Relaxed structures from a DFT study of interstitial H near the interface of Si3N4 on Si(001)

They can include metastable forms and reference structures, such as a clean host or a free molecule. Learned potentials proposed many of the starting structures, and made any amorphous part.

A periodic cell (H19N72Si163, charge +1), relaxed in r2SCAN:
254
Lattice="11.5491 0 0 0 11.5491 0 0.5542 0.4135 28.1478" pbc="T T T"
N 6.854 3.529 0.021
N 11.394 5.017 0.084
Si 6.56 8.954 0.057
N 6.544 10.643 0.111
H 0.122 5.969 0.291
N 4.036 3.946 0.467
N 4.154 0.23 0.569
Si 9.721 0.451 0.811
Si 9.917 4.551 0.978
Si 9.714 8.461 0.973
Si 2.478 3.462 1.149
Si 5.643 3.804 1.219
Si 2.544 11.519 1.241
Si 2.808 7.727 1.324
Si 5.645 11.424 1.418
Si 5.204 7.832 1.546
Si 9.965 2.367 2.222
Si 2.121 5.666 2.344
Si 9.763 6.385 2.372
Si 5.886 5.81 2.512
Si 9.63 10.198 2.485
Si 5.991 1.923 2.582
Si 2.162 9.637 2.578
Si 2.262 1.805 2.705
Si 5.717 9.68 2.926
Si 8.035 2.162 3.728
Si 0.179 6.055 3.699
Si 0.198 2.149 3.792
Si 7.872 6.05 3.775
Si 0.098 9.884 3.769
Si 3.964 5.771 3.886
Si 7.823 9.849 3.954
Si 4.142 1.93 4.056
Si 3.84 9.734 4.219
Si 0.18 4.11 5.111
Si 7.928 4.079 5.119
Si 0.164 7.926 5.141
Si 0.163 0.224 5.195
Si 7.891 0.27 5.228
Si 7.851 7.887 5.242
Si 4.044 3.927 5.301
Si 3.948 7.699 5.317
Si 4.004 0.121 5.493
Si 9.826 4.059 6.518
Si 9.807 0.179 6.602
Si 2.061 4.032 6.563
Si 6.018 4.031 6.56
Si 2.019 7.846 6.611
Si 5.929 7.837 6.599
Si 9.808 7.86 6.553
Si 2.011 0.202 6.687
Si 6.011 0.186 6.685
Si 9.81 2.151 7.916
Si 9.812 5.95 7.936
Si 5.976 2.147 7.98
Si 2.037 2.153 7.984
Si 2.053 5.932 7.958
Si 5.967 5.931 7.958
Si 2.066 9.766 7.972
Si 5.97 9.755 7.973
Si 9.805 9.768 7.951
Si 4.006 2.155 9.293
Si 7.908 2.15 9.316
Si 11.685 2.151 9.347
Si 7.886 5.948 9.311
Si 11.711 5.932 9.335
Si 4.007 5.957 9.284
Si 7.883 9.739 9.338
Si 11.716 9.745 9.349
Si 4.018 9.774 9.303
Si 4.016 0.184 10.591
Si 7.891 0.183 10.6
Si 11.716 0.175 10.622
Si 3.998 4.07 10.678
Si 7.881 4.066 10.713
Si 11.716 4.061 10.739
Si 4.014 7.846 10.695
Si 7.872 7.819 10.737
Si 11.727 7.817 10.743
Si 5.95 0.221 11.918
Si 2.104 0.203 11.953
Si 5.915 4.085 12.039
Si 9.799 11.67 11.963
Si 2.111 4.08 12.093
Si 9.798 4.072 12.089
Si 2.119 7.831 12.117
Si 5.918 7.829 12.096
Si 9.798 7.783 12.103
Si 2.147 2.101 13.346
Si 5.885 2.125 13.307
Si 9.81 2.058 13.261
Si 2.075 9.854 13.327
Si 5.978 9.869 13.274
Si 9.799 9.756 13.35
Si 2.141 5.932 13.597
Si 5.883 5.914 13.555
Si 9.805 5.919 13.589
Si 7.857 2.018 14.521
Si 11.731 2.02 14.588
Si 4.047 10.019 14.568
Si 7.866 9.735 14.671
Si 11.71 9.777 14.712
Si 4.027 2.188 14.782
Si 7.814 5.85 14.913
Si 11.766 5.927 14.983
Si 4.028 5.928 15.108
Si 7.859 11.716 15.914
Si 4.122 8.22 15.973
Si 11.648 11.723 16.019
Si 4.016 0.278 16.12
Si 7.88 3.745 16.063
Si 11.726 3.791 16.088
Si 7.772 7.867 16.146
Si 11.843 7.978 16.246
Si 4.001 3.806 16.555
H 9.617 9.791 17.144
Si 9.688 0.677 17.28
Si 9.807 3.151 17.269
Si 9.743 8.3 17.305
Si 2.36 8.681 17.398
Si 6.036 11.695 17.369
Si 1.998 11.786 17.398
Si 5.91 8.533 17.463
Si 6.181 3.224 17.617
Si 1.819 3.31 17.72
N 6.078 10.136 18.18
N 2.117 10.249 18.268
N 6.298 1.55 18.434
N 1.638 1.642 18.482
N 2.777 7.439 18.558
H 6.397 6.684 18.818
N 5.664 7.386 18.751
N 9.821 3.999 18.865
N 6.665 4.339 18.932
N 1.352 4.529 18.934
H 11.586 7.181 18.917
H 6.824 10.099 18.887
N 4.03 5.107 19.441
Si 4.188 6.841 19.407
Si 9.934 11.158 19.399
Si 1.362 7.333 19.547
N 11.137 9.893 19.458
Si 8.243 4.075 19.647
Si 9.827 8.714 19.61
Si 11.346 4.253 19.746
Si 1.252 10.15 19.796
Si 0.79 1.37 20.041
N 8.752 10.08 20.125
N 10.677 0.874 20.23
Si 6.446 1.684 20.175
Si 5.387 4.312 20.164
Si 2.48 4.89 20.258
H 10.059 1.667 20.359
N 7.843 2.617 20.598
N 1.641 8.734 20.562
N 5.116 2.703 20.652
N 0.52 2.93 20.651
N 1.76 6.328 20.824
N 1.605 11.545 20.816
H 3.992 10.229 20.857
N 9.299 7.76 20.986
N 8.403 5.049 21.073
H 6.129 8.651 21.06
N 4.171 7.168 21.194
N 10.964 5.07 21.262
N 5.999 0.566 21.489
Si 2.589 7.72 21.534
H 6.536 5.752 21.631
Si 8.358 9.215 21.593
N 5.787 5.07 21.677
Si 9.607 6.152 21.673
N 6.629 9.221 21.743
N 3.101 4.354 21.811
N 3.994 10.388 21.867
Si 11.274 3.497 22.035
Si 8.326 3.585 21.964
Si 4.875 1.787 22.061
Si 4.292 5.696 22.207
Si 2.656 11.451 22.234
Si 5.697 10.569 22.27
N 3.22 1.55 22.431
N 9.802 2.801 22.386
H 11.58 8.74 22.463
Si 2.516 3.103 22.846
H 11.039 11.556 22.789
N 11.299 7.957 23.044
N 2.411 8.068 23.12
N 0.834 3.022 23.212
N 8.965 9.53 23.232
N 9.284 6.396 23.412
H 6.269 2.945 23.723
N 7.946 3.771 23.686
N 8.232 0.926 23.835
N 5.559 2.17 23.796
Si 9.813 8.069 23.831
N 2.103 10.825 23.808
N 10.902 11.519 23.799
Si 9.12 2.397 23.888
N 4.211 5.943 23.913
Si 1.097 7.425 23.929
N 5.993 10.853 23.996
N 1.344 5.78 24.086
H 4.445 7.923 24.21
Si 9.251 11.059 24.172
Si 2.666 9.233 24.324
N 3.081 3.538 24.385
Si 6.637 0.824 24.473
H 0.586 5.27 24.533
Si 8.379 5.316 24.471
Si 2.812 5.22 24.748
N 4.306 8.813 24.68
Si 11.985 2.731 24.837
Si 0.804 11.527 24.773
N 7.033 6.291 24.879
Si 5.477 5.664 25.027
N 10.277 2.496 25.066
Si 4.428 2.833 25.133
N 1.401 8.422 25.327
Si 5.55 9.756 25.292
N 1.301 1.475 25.524
N 10.093 8.388 25.552
N 5.243 4.154 25.805
N 8.807 10.833 25.843
N 11.944 4.072 25.897
N 9.098 4.858 25.993
N 11.885 10.706 26.144
N 6.587 1.006 26.186
Si 10.301 3.709 26.247
N 3.93 1.694 26.286
N 6.981 8.841 26.259
Si 11.661 9.027 26.267
Si 6.773 7.082 26.439
Si 8.815 9.219 26.352
N 2.809 5.347 26.486
N 4.743 10.566 26.522
N 5.187 6.539 26.568
Si 2.3 1.699 26.939
Si 5.047 0.613 27.011
H 4.061 10.016 27.029
Si 8.02 11.931 27.041
Si 4.434 5.091 27.09
Si 1.414 4.566 27.157
H 10.251 3.239 27.626
Si 8.583 5.074 27.674
N 7.802 6.581 27.668
Si 11.996 11.066 27.828
N 9.05 1.322 27.899
N 2.076 3.172 27.917
H 2.987 8.329 28.039
N 11.6 9.239 28.027
N 2.042 11.87 27.988
H 7.751 2.976 28.129
H 8.378 7.306 28.084
N 8.837 9.006 28.06

A periodic cell (H19N72Si163, charge +1), relaxed in r2SCAN:
254
Lattice="11.5491 0 0 0 11.5491 0 0.5542 0.4135 28.1478" pbc="T T T"
N 6.86 3.526 0.019
N 11.397 5.029 0.083
Si 6.564 8.956 0.059
N 6.552 10.644 0.113
H 0.115 5.987 0.279
N 4.042 3.925 0.459
N 4.157 0.226 0.566
Si 9.716 0.455 0.799
Si 9.929 4.56 0.991
Si 9.719 8.467 0.971
Si 2.481 3.458 1.149
Si 5.645 3.796 1.217
Si 2.547 11.518 1.235
Si 2.811 7.726 1.321
Si 5.645 11.42 1.413
Si 5.207 7.831 1.546
Si 9.967 2.366 2.22
Si 2.126 5.665 2.341
Si 9.768 6.394 2.378
Si 5.886 5.807 2.509
Si 9.63 10.205 2.481
Si 5.993 1.918 2.581
Si 2.163 9.637 2.573
Si 2.265 1.802 2.704
Si 5.717 9.68 2.926
Si 8.036 2.163 3.727
Si 0.185 6.056 3.7
Si 0.201 2.148 3.79
Si 7.872 6.051 3.773
Si 0.099 9.885 3.765
Si 3.965 5.771 3.886
Si 7.824 9.85 3.952
Si 4.143 1.929 4.055
Si 3.839 9.734 4.217
Si 0.18 4.109 5.11
Si 7.928 4.08 5.118
Si 0.165 7.927 5.14
Si 0.163 0.223 5.194
Si 7.892 0.27 5.227
Si 7.851 7.888 5.241
Si 4.045 3.927 5.3
Si 3.948 7.7 5.316
Si 4.004 0.12 5.492
Si 9.826 4.06 6.517
Si 9.807 0.179 6.601
Si 2.06 4.032 6.562
Si 6.018 4.032 6.559
Si 2.019 7.847 6.611
Si 5.928 7.839 6.598
Si 9.808 7.86 6.551
Si 2.011 0.202 6.687
Si 6.011 0.186 6.684
Si 9.809 2.151 7.915
Si 9.81 5.95 7.935
Si 5.975 2.147 7.979
Si 2.036 2.153 7.983
Si 2.051 5.933 7.957
Si 5.965 5.932 7.957
Si 2.064 9.767 7.973
Si 5.969 9.755 7.973
Si 9.803 9.768 7.95
Si 4.005 2.155 9.292
Si 7.907 2.15 9.315
Si 11.684 2.151 9.347
Si 7.884 5.949 9.31
Si 11.709 5.933 9.335
Si 4.005 5.957 9.283
Si 7.882 9.739 9.338
Si 11.714 9.745 9.35
Si 4.016 9.775 9.302
Si 4.014 0.185 10.591
Si 7.888 0.183 10.6
Si 11.713 0.175 10.622
Si 3.995 4.071 10.677
Si 7.878 4.067 10.712
Si 11.712 4.061 10.739
Si 4.012 7.847 10.695
Si 7.869 7.819 10.737
Si 11.724 7.817 10.743
Si 5.947 0.222 11.917
Si 2.101 0.203 11.952
Si 5.911 4.085 12.039
Si 9.796 11.671 11.963
Si 2.108 4.08 12.092
Si 9.794 4.071 12.088
Si 2.116 7.832 12.116
Si 5.914 7.83 12.096
Si 9.794 7.784 12.105
Si 2.143 2.102 13.346
Si 5.88 2.126 13.307
Si 9.804 2.058 13.262
Si 2.071 9.855 13.325
Si 5.973 9.871 13.274
Si 9.794 9.758 13.351
Si 2.138 5.932 13.595
Si 5.879 5.914 13.554
Si 9.8 5.918 13.59
Si 7.851 2.017 14.523
Si 11.726 2.021 14.588
Si 4.042 10.021 14.568
Si 7.861 9.738 14.671
Si 11.707 9.778 14.711
Si 4.023 2.188 14.783
Si 7.808 5.848 14.914
Si 11.762 5.927 14.981
Si 4.023 5.928 15.108
Si 7.848 11.718 15.92
Si 4.119 8.221 15.972
Si 11.642 11.724 16.018
Si 4.008 0.279 16.122
Si 7.866 3.743 16.067
Si 11.723 3.792 16.087
Si 7.768 7.867 16.142
Si 11.842 7.977 16.244
Si 3.994 3.804 16.558
H 9.614 9.79 17.143
Si 9.682 0.677 17.279
Si 9.8 3.152 17.262
Si 9.74 8.298 17.299
Si 2.359 8.682 17.396
Si 6.024 11.695 17.378
Si 1.989 11.787 17.4
Si 5.907 8.532 17.461
Si 6.168 3.217 17.628
Si 1.813 3.307 17.723
N 6.069 10.133 18.183
N 2.109 10.249 18.266
N 6.277 1.548 18.448
N 1.622 1.642 18.486
N 2.777 7.439 18.557
N 5.667 7.38 18.746
H 6.385 6.661 18.786
N 9.814 4.006 18.858
N 6.656 4.332 18.941
N 1.351 4.526 18.938
H 11.586 7.181 18.913
H 6.815 10.097 18.89
N 4.034 5.105 19.444
Si 4.189 6.84 19.405
Si 9.924 11.156 19.399
Si 1.36 7.337 19.545
N 11.128 9.893 19.458
Si 8.237 4.073 19.637
Si 9.822 8.711 19.602
Si 11.34 4.257 19.737
Si 1.244 10.151 19.794
Si 0.775 1.369 20.047
N 8.742 10.073 20.115
N 10.657 0.874 20.242
Si 6.422 1.673 20.195
Si 5.384 4.306 20.186
H 10.039 1.675 20.316
Si 2.483 4.898 20.257
N 7.854 2.597 20.59
N 1.635 8.737 20.559
N 5.131 2.709 20.702
N 0.487 2.93 20.651
N 1.759 6.334 20.822
N 1.585 11.542 20.814
H 3.998 10.249 20.858
N 9.293 7.756 20.981
H 6.13 8.66 21.027
N 8.395 5.042 21.075
N 10.961 5.088 21.246
N 4.171 7.172 21.189
N 6.003 0.558 21.5
Si 2.591 7.729 21.53
H 6.502 5.815 21.606
Si 8.346 9.211 21.583
N 5.797 5.091 21.687
Si 9.602 6.152 21.658
N 6.621 9.209 21.732
N 3.098 4.368 21.809
Si 8.301 3.572 21.935
N 3.989 10.392 21.87
Si 11.28 3.533 22.037
Si 4.899 1.794 22.143
Si 4.286 5.702 22.209
Si 2.654 11.469 22.225
Si 5.698 10.563 22.276
N 3.194 1.567 22.377
N 9.784 2.907 22.447
H 11.597 8.726 22.438
Si 2.517 3.102 22.833
H 11.033 11.54 22.786
N 11.31 7.96 23.038
N 2.416 8.076 23.117
N 0.828 3.041 23.211
N 8.967 9.528 23.219
N 9.3 6.396 23.406
N 7.908 3.766 23.714
N 8.22 0.921 23.828
N 5.489 2.074 23.809
Si 9.829 8.088 23.822
N 2.094 10.834 23.8
N 10.885 11.542 23.796
Si 9.15 2.337 23.901
N 4.207 5.954 23.913
Si 1.108 7.428 23.929
H 6.942 3.539 23.988
N 6.039 10.818 23.991
N 1.349 5.783 24.091
H 4.439 7.935 24.206
Si 9.234 11.053 24.168
Si 2.667 9.245 24.319
Si 6.584 0.854 24.441
N 3.086 3.529 24.372
H 0.589 5.28 24.542
Si 8.419 5.399 24.517
Si 2.818 5.203 24.743
N 4.302 8.818 24.688
Si 11.998 2.744 24.839
Si 0.8 11.537 24.768
N 7.033 6.303 24.885
Si 5.468 5.677 25.027
N 10.282 2.499 25.082
Si 4.464 2.8 25.073
N 1.403 8.43 25.324
Si 5.556 9.762 25.286
N 1.302 1.482 25.523
N 10.094 8.389 25.544
N 5.255 4.149 25.773
N 8.805 10.829 25.84
N 11.946 4.08 25.903
N 9.114 4.875 26.003
N 11.881 10.713 26.138
N 6.585 1.007 26.175
N 3.933 1.728 26.303
Si 10.311 3.713 26.26
N 6.981 8.837 26.27
Si 11.665 9.034 26.263
Si 8.815 9.218 26.351
N 2.819 5.329 26.481
Si 6.763 7.085 26.461
N 4.746 10.58 26.512
N 5.186 6.526 26.576
Si 2.311 1.711 26.938
Si 5.043 0.63 27
H 4.052 10.035 27.006
Si 8.009 11.934 27.028
Si 4.444 5.057 27.076
Si 1.42 4.571 27.164
H 10.239 3.246 27.636
Si 8.59 5.079 27.698
N 7.804 6.581 27.678
Si 11.999 11.075 27.821
N 9.047 1.325 27.883
N 2.062 3.175 27.931
H 2.99 8.325 28.036
N 11.603 9.245 28.023
N 2.043 11.876 27.983
H 7.76 2.973 28.125
H 8.382 7.313 28.082
N 8.843 9.002 28.059

A periodic cell (H19N72Si163, charge -1), relaxed in r2SCAN:
254
Lattice="11.5491 0 0 0 11.5491 0 0.5542 0.4135 28.1478" pbc="T T T"
N 6.858 3.532 0.034
N 11.402 5.044 0.081
H 7.805 6.846 0.125
Si 6.588 8.989 0.07
N 6.577 10.675 0.148
H 0.111 6.005 0.269
N 4.028 3.932 0.465
N 4.174 0.254 0.58
Si 9.741 0.472 0.794
Si 9.898 4.569 0.92
Si 9.742 8.48 0.983
Si 2.467 3.474 1.132
Si 5.637 3.812 1.205
Si 2.566 11.542 1.235
Si 2.824 7.745 1.331
Si 5.658 11.446 1.424
Si 5.22 7.864 1.562
Si 9.967 2.393 2.197
Si 2.126 5.677 2.339
Si 9.773 6.383 2.36
Si 5.879 5.822 2.503
Si 9.648 10.22 2.489
Si 5.993 1.944 2.585
Si 2.172 9.658 2.576
Si 2.262 1.825 2.701
Si 5.721 9.706 2.942
Si 8.044 2.174 3.719
Si 0.181 6.06 3.692
Si 0.193 2.158 3.78
Si 7.875 6.057 3.76
Si 0.108 9.894 3.772
Si 3.965 5.782 3.886
Si 7.836 9.858 3.953
Si 4.141 1.945 4.054
Si 3.841 9.749 4.226
Si 0.183 4.115 5.106
Si 7.931 4.088 5.111
Si 0.168 7.929 5.136
Si 0.166 0.235 5.194
Si 7.896 0.281 5.223
Si 7.853 7.89 5.234
Si 4.044 3.938 5.301
Si 3.948 7.708 5.316
Si 4.001 0.137 5.495
Si 9.828 4.065 6.513
Si 9.809 7.863 6.548
Si 9.809 0.186 6.6
Si 2.06 4.035 6.562
Si 6.02 4.036 6.556
Si 2.019 7.849 6.61
Si 5.931 7.842 6.594
Si 2.01 0.21 6.691
Si 6.013 0.193 6.681
Si 9.811 2.156 7.915
Si 9.813 5.953 7.933
Si 9.805 9.771 7.947
Si 2.037 2.159 7.988
Si 5.976 2.152 7.977
Si 2.053 5.935 7.957
Si 5.967 5.935 7.955
Si 2.065 9.77 7.971
Si 5.97 9.759 7.968
Si 4.007 2.155 9.293
Si 7.908 2.151 9.314
Si 11.684 2.151 9.349
Si 7.887 5.948 9.308
Si 11.711 5.932 9.334
Si 4.008 5.955 9.283
Si 7.882 9.739 9.335
Si 11.715 9.743 9.348
Si 4.018 9.773 9.301
Si 4.016 0.182 10.591
Si 7.889 0.182 10.598
Si 11.715 0.172 10.622
Si 3.997 4.069 10.68
Si 7.879 4.066 10.712
Si 11.714 4.061 10.741
Si 4.013 7.844 10.695
Si 7.871 7.817 10.736
Si 11.726 7.814 10.743
Si 5.948 0.216 11.918
Si 2.103 0.198 11.953
Si 5.914 4.08 12.041
Si 9.797 11.664 11.96
Si 2.109 4.074 12.096
Si 9.796 4.067 12.088
Si 2.117 7.824 12.119
Si 5.916 7.822 12.096
Si 9.796 7.777 12.104
Si 2.145 2.094 13.349
Si 5.882 2.119 13.308
Si 9.808 2.051 13.258
Si 2.072 9.847 13.327
Si 9.796 9.75 13.348
Si 5.976 9.862 13.272
Si 2.139 5.924 13.602
Si 5.88 5.906 13.559
Si 9.801 5.911 13.592
Si 7.857 2.006 14.517
Si 11.726 2.013 14.589
Si 4.046 10.007 14.568
Si 7.864 9.721 14.671
Si 11.706 9.77 14.711
Si 4.025 2.184 14.787
Si 7.811 5.832 14.919
Si 11.76 5.916 14.987
Si 4.025 5.912 15.115
Si 7.856 11.704 15.91
Si 4.117 8.206 15.971
Si 11.638 11.716 16.019
Si 4.014 0.266 16.116
Si 7.875 3.723 16.066
Si 11.72 3.779 16.093
Si 7.773 7.852 16.146
Si 11.835 7.971 16.245
Si 4.001 3.791 16.576
H 9.607 9.778 17.122
Si 9.679 0.66 17.289
Si 9.802 3.135 17.279
Si 9.739 8.293 17.316
Si 2.357 8.669 17.395
Si 6.035 11.678 17.37
Si 1.994 11.778 17.393
Si 5.906 8.508 17.461
Si 6.188 3.185 17.631
Si 1.812 3.304 17.73
N 6.079 10.115 18.163
N 2.11 10.239 18.251
N 6.292 1.518 18.433
N 1.638 1.631 18.471
N 2.768 7.419 18.536
N 5.643 7.363 18.73
N 9.814 3.97 18.864
N 6.662 4.293 18.925
N 1.331 4.519 18.929
H 11.588 7.184 18.901
H 6.785 10.08 18.908
H 6.43 6.761 18.951
N 4 5.076 19.406
Si 4.175 6.81 19.405
N 11.137 9.873 19.438
Si 9.931 11.137 19.415
Si 1.359 7.329 19.542
Si 9.824 8.697 19.628
Si 8.234 4.025 19.674
Si 11.335 4.226 19.758
Si 1.252 10.142 19.793
Si 0.803 1.356 20.048
Si 5.358 4.265 20.143
N 8.76 10.062 20.147
N 10.692 0.859 20.207
Si 6.428 1.65 20.202
Si 2.464 4.882 20.263
H 10.073 1.628 20.441
N 1.654 8.729 20.542
N 7.849 2.559 20.584
N 5.103 2.658 20.654
N 0.538 2.912 20.654
N 1.747 6.329 20.816
N 1.613 11.526 20.805
H 4.023 10.228 20.887
N 9.29 7.726 20.974
N 8.421 4.975 21.094
N 4.157 7.167 21.17
H 6.102 8.571 21.16
N 10.966 5.041 21.265
N 6.015 0.545 21.512
Si 2.587 7.722 21.534
N 5.729 5.066 21.58
Si 8.359 9.18 21.623
Si 9.602 6.118 21.694
N 3.086 4.372 21.806
H 6.606 5.511 21.84
N 6.632 9.203 21.758
N 4.007 10.388 21.895
Si 8.332 3.499 21.993
Si 11.272 3.461 22.045
Si 4.907 1.791 22.149
Si 4.306 5.696 22.202
Si 2.676 11.471 22.235
Si 5.719 10.561 22.308
N 3.192 1.571 22.364
N 9.83 2.694 22.354
H 11.636 8.906 22.619
Si 2.525 3.105 22.836
H 11.039 11.562 22.814
H 7.244 5.692 23.081
N 11.352 8.037 23.058
N 2.445 8.095 23.119
N 0.845 3.033 23.222
N 8.985 9.504 23.249
N 9.419 6.408 23.433
N 8.02 3.672 23.7
N 8.253 0.885 23.849
N 5.465 2.034 23.812
N 2.12 10.845 23.814
N 10.914 11.496 23.823
Si 9.146 2.352 23.893
N 4.256 5.977 23.909
Si 1.132 7.444 23.933
Si 9.863 8.052 23.852
N 6.063 10.822 24.019
N 1.39 5.801 24.065
Si 8.172 5.389 24.24
H 4.473 7.952 24.233
Si 9.248 11.036 24.188
Si 2.695 9.255 24.33
Si 6.618 0.882 24.437
N 3.121 3.546 24.36
H 0.624 5.281 24.485
Si 2.857 5.218 24.728
N 4.324 8.832 24.718
Si 11.99 2.752 24.849
Si 0.823 11.548 24.781
N 10.3 2.491 25.072
Si 4.514 2.841 25.062
Si 5.517 5.751 25.058
N 7.057 6.44 25.068
N 1.434 8.439 25.339
Si 5.572 9.786 25.318
N 1.322 1.5 25.532
N 10.125 8.398 25.582
N 5.26 4.207 25.784
N 11.928 4.118 25.873
N 9.02 4.888 25.932
N 8.834 10.821 25.874
N 6.606 1.014 26.186
Si 10.254 3.782 26.175
N 11.922 10.72 26.157
N 3.962 1.783 26.323
Si 11.687 9.041 26.272
N 6.984 8.883 26.372
Si 8.84 9.212 26.387
N 2.811 5.339 26.471
N 4.745 10.615 26.53
Si 6.745 7.121 26.595
N 5.152 6.571 26.658
Si 2.333 1.742 26.931
Si 5.059 0.667 27
H 4.031 10.084 27.008
Si 8.03 11.943 27.03
Si 1.4 4.591 27.131
Si 4.435 5.082 27.076
H 10.252 3.298 27.565
Si 8.561 5.08 27.601
N 7.771 6.577 27.818
Si 12.029 11.088 27.83
N 9.068 1.33 27.896
N 2.045 3.2 27.927
N 11.631 9.26 28.044
N 2.067 11.904 27.99
H 7.737 2.976 28.109
H 2.996 8.347 28.051
N 8.864 9.018 28.101
